Relaxed structures: F-43m GaAs(110) on Pm-3m CsPbF3(110)

3 cells of GaAs(110) on 2 of CsPbF3(110), with [1-1-2] along [1-10]; the film is strained by −1.9% and −1.9% in the plane and +1.2% along its normal. The learned potential PET-MAD placed the film on the substrate, for up to three pairs of terminations. DFT then relaxed up to 6 Å on each side of the interface, with the rest of the substrate held and the rest of the film rigid, and the same atoms of each slab alone.

The interface (36 As, 12 Cs, 36 F, 36 Ga and 12 Pb atoms), relaxed in r2SCAN+rVV10:
132
Lattice="0 6.7903 0 -9.603 0 0 0 0 57.6" pbc="T T F"
F -7.203 2.374 7.236
F -2.401 2.374 7.236
Pb -7.207 0.246 7.959
Pb -2.405 0.246 7.959
F -9.601 0.367 8.345
F -4.8 0.367 8.345
Cs -4.803 3.562 8.253
Cs -0.001 3.562 8.253
F -7.217 5.195 9.668
F -2.416 5.195 9.668
F -7.204 1.35 9.88
F -2.403 1.35 9.88
Cs -9.599 0.016 11.401
Cs -4.798 0.016 11.401
Pb -7.195 3.43 11.351
Pb -2.393 3.43 11.351
F -9.585 3.486 11.557
F -4.784 3.486 11.557
F -7.202 1.698 13.038
F -2.401 1.698 13.038
F -7.202 5.093 13.038
F -2.401 5.093 13.038
Pb -7.202 0 14.736
F -4.801 0 14.736
Pb -2.401 0 14.736
F 0 0 14.736
Cs -4.801 3.395 14.736
Cs 0 3.395 14.736
F -7.202 1.698 16.433
F -2.401 1.698 16.433
F -7.202 5.093 16.433
F -2.401 5.093 16.433
Cs -4.801 0 18.131
Cs 0 0 18.131
Pb -7.202 3.395 18.131
F -4.801 3.395 18.131
Pb -2.401 3.395 18.131
F 0 3.395 18.131
F -7.202 1.698 19.829
F -2.401 1.698 19.829
F -7.202 5.093 19.829
F -2.401 5.093 19.829
F -4.796 0.127 21.226
F -9.589 0.211 21.223
Pb -2.369 0.044 21.488
Pb -7.208 0.061 21.496
Cs -4.788 3.434 21.506
Cs -0.016 3.434 21.461
F -2.458 1.946 22.877
F -7.125 1.904 23.153
F -7.227 5.16 23.355
F -2.298 5.239 23.563
Cs -4.687 0.111 24.375
F -9.474 3.374 24.361
F -4.68 3.586 24.515
Cs -0.055 0.201 24.67
Pb -7.24 3.525 24.947
Pb -2.362 3.37 24.983
F -2.4 1.031 26.331
F -8.304 5.275 26.443
As -8.431 2.235 27.689
As -1.937 4.709 27.674
As -5.247 6.783 27.727
Ga -2.845 0.146 27.973
Ga -9.131 4.537 28.003
Ga -6.136 2.107 28.343
Ga -9.1 1.292 29.849
Ga -2.642 3.642 29.77
As -1.911 1.34 29.863
As -5.075 3.583 29.902
As -8.321 5.797 29.908
Ga -5.913 5.856 29.874
As -5.101 0.164 31.895
Ga -2.684 0.208 31.886
As -8.31 2.418 31.878
Ga -5.89 2.445 31.919
Ga -9.109 4.7 31.917
As -1.921 4.702 31.867
Ga -9.092 1.325 33.912
As -1.902 1.305 33.912
As -5.103 3.569 33.912
Ga -2.69 3.589 33.912
As -8.304 5.832 33.912
Ga -5.891 5.852 33.912
As -5.103 0.174 35.933
Ga -2.69 0.193 35.933
As -8.304 2.437 35.933
Ga -5.891 2.457 35.933
Ga -9.092 4.72 35.933
As -1.902 4.7 35.933
Ga -9.092 1.325 37.954
As -1.902 1.305 37.954
As -5.103 3.569 37.954
Ga -2.69 3.589 37.954
As -8.304 5.832 37.954
Ga -5.891 5.852 37.954
As -5.103 0.174 39.975
Ga -2.69 0.193 39.975
As -8.304 2.437 39.975
Ga -5.891 2.457 39.975
Ga -9.092 4.72 39.975
As -1.902 4.7 39.975
Ga -9.092 1.325 41.996
As -1.902 1.305 41.996
As -5.103 3.569 41.996
Ga -2.69 3.589 41.996
As -8.304 5.832 41.996
Ga -5.891 5.852 41.996
As -5.103 0.174 44.017
Ga -2.69 0.193 44.018
As -8.304 2.437 44.017
Ga -5.891 2.457 44.018
Ga -9.092 4.72 44.018
As -1.902 4.7 44.017
Ga -9.1 1.311 46.016
Ga -2.698 3.574 46.016
Ga -5.899 5.838 46.016
As -1.917 1.283 46.056
As -5.118 3.546 46.056
As -8.319 5.81 46.056
As -5.101 0.173 48.031
As -8.302 2.436 48.031
As -1.9 4.7 48.031
Ga -2.679 0.203 48.149
Ga -5.88 2.466 48.149
Ga -9.081 4.729 48.149
Ga -9.332 0.986 49.652
Ga -2.93 3.25 49.652
Ga -6.131 5.513 49.652
As -2.022 1.138 50.338
As -5.223 3.402 50.338
As -8.424 5.665 50.338

The strained slab of F-43m GaAs(110) alone (36 As and 36 Ga atoms), relaxed in r2SCAN+rVV10:
72
Lattice="0 6.7903 0 -9.603 0 0 0 0 35.84" pbc="T T F"
As -8.398 2.262 6.547
As -1.996 4.527 6.548
As -5.198 6.79 6.547
Ga -6.105 2.111 7.232
Ga -9.307 4.374 7.232
Ga -2.906 6.638 7.232
Ga -9.054 1.328 8.735
Ga -2.652 3.59 8.736
Ga -5.853 5.855 8.735
As -1.874 1.298 8.852
As -5.074 3.562 8.851
As -8.276 5.825 8.851
As -5.091 0.146 10.828
As -8.292 2.41 10.827
As -1.89 4.673 10.828
Ga -2.671 0.175 10.868
Ga -5.871 2.438 10.868
Ga -9.073 4.702 10.867
Ga -9.065 1.319 12.867
As -1.876 1.299 12.867
As -5.077 3.562 12.867
Ga -2.663 3.582 12.867
As -8.278 5.826 12.867
Ga -5.864 5.846 12.867
As -5.077 0.167 14.888
Ga -2.663 0.187 14.889
As -8.278 2.431 14.888
Ga -5.864 2.45 14.889
Ga -9.065 4.714 14.889
As -1.876 4.694 14.888
Ga -9.065 1.319 16.91
As -1.876 1.299 16.91
As -5.077 3.562 16.91
Ga -2.663 3.582 16.91
As -8.278 5.826 16.91
Ga -5.864 5.846 16.91
As -5.077 0.167 18.931
Ga -2.663 0.187 18.931
As -8.278 2.431 18.931
Ga -5.864 2.45 18.931
Ga -9.065 4.714 18.931
As -1.876 4.694 18.931
Ga -9.065 1.319 20.952
As -1.876 1.299 20.952
As -5.077 3.562 20.952
Ga -2.663 3.582 20.952
As -8.278 5.826 20.952
Ga -5.864 5.846 20.952
As -5.077 0.167 22.973
Ga -2.663 0.187 22.973
As -8.278 2.431 22.973
Ga -5.864 2.45 22.973
Ga -9.065 4.714 22.973
As -1.876 4.694 22.973
Ga -9.073 1.304 24.972
As -1.89 1.276 25.012
As -5.091 3.54 25.012
Ga -2.671 3.568 24.972
As -8.293 5.803 25.012
Ga -5.872 5.831 24.972
As -5.074 0.167 26.987
As -8.275 2.43 26.987
As -1.873 4.694 26.987
Ga -2.652 0.196 27.105
Ga -5.853 2.46 27.105
Ga -9.054 4.723 27.105
Ga -9.306 0.98 28.608
Ga -2.904 3.243 28.608
Ga -6.105 5.507 28.608
As -1.996 1.132 29.293
As -5.197 3.395 29.293
As -8.398 5.659 29.293
